Relaxed surfaces of Ag2SnTeS2 (Imm2)

Miller indices refer to the conventional cell with roughly a = 4.4 Å, b = 12.6 Å, c = 6.1 Å. A slab's termination, or an adsorbate's site, needn't be the most stable one. Unless it was free, the lattice is the bulk crystal's, which may come from another functional.

A (011) slab (12 Ag, 12 S, 6 Sn and 6 Te atoms), relaxed in r2SCAN+rVV10 with the first 16 atoms held:
36
Lattice="7.2024 0 0 -2.5613 8.1993 0 0 0 30.7037" pbc="T T F"
Ag 5.882 1.837 12.635
Ag 4.601 5.937 12.635
Te 1.354 2.673 13.176
Te 0.073 6.772 13.176
Sn 2.753 0.86 14.798
Sn 1.472 4.96 14.798
S 5.028 1.57 15.001
S 3.747 5.67 15.001
Ag 5.126 3.851 16.064
Ag 3.846 7.951 16.064
S 1.514 0.473 16.806
S 0.233 4.572 16.806
Ag 1.223 2.632 18.069
Ag -0.058 6.731 18.069
Te 3.897 3.467 18.61
Te 2.616 7.567 18.61
Te 6.125 1.902 7.647
Te 4.771 6.004 7.696
Ag 3.854 1.36 8.841
S 1.356 4.87 9.207
Sn -0.938 4.259 9.262
Sn -2.503 8.17 9.399
S 2.126 0.759 10.324
Ag 1.183 6.975 10.447
Ag 2.673 3.483 10.762
S 5.085 3.824 11.321
S 3.408 7.823 11.383
Sn 5.261 1.659 20.257
Sn 3.974 5.726 20.257
S 0.338 2.344 20.47
S -0.95 6.45 20.469
Ag 0.668 4.712 21.145
Ag 1.967 0.593 21.155
S 4.008 1.476 22.296
S 2.842 5.175 22.299
Ag 2.061 7.399 22.439

A (010) slab (6 Ag, 6 S, 3 Sn and 3 Te atoms), relaxed in r2SCAN+rVV10:
18
Lattice="4.295 0 0 0 6.0525 0 0 0 31.3002" pbc="T T F"
S 2.148 4.703 7.314
Ag 0 5.801 7.792
Sn 2.148 3.588 9.409
Te 0 1.8 9.583
S 2.148 4.797 11.487
Ag 0 6.03 11.821
Ag 2.148 3.082 13.35
S 0 1.773 13.601
Sn 0 0.543 15.65
Te 2.148 4.783 15.65
S 0 1.773 17.7
Ag 2.148 3.082 17.95
Ag 0 6.03 19.479
S 2.148 4.797 19.813
Te 0 1.8 21.717
Sn 2.148 3.588 21.891
Ag 0 5.801 23.508
S 2.148 4.703 23.987

A (011) slab (6 Ag, 6 S, 3 Sn and 3 Te atoms), relaxed in r2SCAN+rVV10 with the first 6 atoms held:
18
Lattice="4.295 0 0 2.1475 6.8748 0 0 0 29.4407" pbc="T T F"
Ag 4.295 6.162 12.635
Te 2.148 2.089 13.176
Sn 4.295 2.884 14.798
S 4.295 5.267 15.001
Ag 2.148 6.041 16.064
S 4.295 1.586 16.806
Te 4.295 6.723 7.247
Ag 4.295 4.344 8.315
Sn 4.295 0.284 9.13
S 4.295 2.588 9.858
Ag 2.148 3.57 10.79
S 2.148 5.983 11.243
Ag 2.148 1.908 18.174
Te 2.148 4.717 18.538
Sn 4.295 5.352 20.265
S 2.148 0.887 20.463
Ag 4.295 1.958 21.097
S 4.295 4.101 22.218

A (132) slab (10 Ag, 10 S, 5 Sn and 5 Te atoms), relaxed in r2SCAN+rVV10 with the first 12 atoms held:
30
Lattice="7.2024 0 0 -0.0181 10.5082 0 0 0 25.0057" pbc="T T F"
Ag 3.339 0.006 11.183
Te 5.831 6.017 11.44
Ag 1.302 7.012 11.409
S 1.012 9.513 11.445
S 3.437 2.507 11.453
Sn 5.712 3.221 11.646
Ag 2.058 3.514 13.303
Ag 0.04 0.012 13.53
S 6.951 2.513 13.565
S 2.157 6.016 13.573
Te 4.55 9.526 13.561
Sn 4.431 6.729 13.766
Te 1.259 9.625 7.288
S 6.255 5.698 7.46
Sn 0.789 7.077 8.088
Ag 5.033 7.319 8.846
Te 6.953 2.669 9.205
S 2.627 6.213 9.328
S 4.747 9.685 9.283
Sn 7.004 10.389 9.554
Ag 2.04 3.937 10.02
Ag 5.117 3.191 15.03
Ag 0.52 7.02 15.138
S 1.017 9.408 15.6
S 5.627 5.783 15.664
Sn 3.17 10.494 15.872
Te 2.738 2.649 16.036
Ag 4.784 7.562 16.991
Ag 6.382 9.947 16.964
S 4.21 9.68 17.925

A (121) slab (10 Ag, 10 S, 5 Sn and 5 Te atoms), relaxed in r2SCAN+rVV10 with the first 11 atoms held:
30
Lattice="7.2024 0 0 1.2625 7.3134 0 0 0 28.6487" pbc="T T F"
Ag 1.302 6.063 11.511
S 6.951 1.133 12.27
Ag 2.058 2.167 12.309
S 2.157 4.483 13.293
Sn 4.431 5.11 13.685
Te 3.287 0.532 14.299
Ag 5.962 1.493 14.557
S 5.671 3.876 15.316
Ag 7.98 4.91 15.356
S 8.078 7.226 16.339
Sn 1.888 0.54 16.731
S 6.396 5.69 7.261
Te 6.927 2.385 8.099
Sn 8.029 6.904 8.389
Ag 5.043 6.807 8.988
Ag 2.034 3.312 9.283
S 2.665 5.702 9.296
S 3.496 1.584 10.273
Sn 5.722 2.424 10.676
Te 5.838 5.118 11.257
Te 2.013 3.278 17.318
Ag 4.652 4.222 17.699
S 4.42 6.611 18.335
Ag 7.006 7.126 18.682
S 5.8 2.4 18.965
Sn 0.672 3.268 19.868
Ag 2.571 6.933 20.026
Ag 3.911 2.157 20.351
Te 7.557 5.73 20.945
S 1.797 1.76 21.339
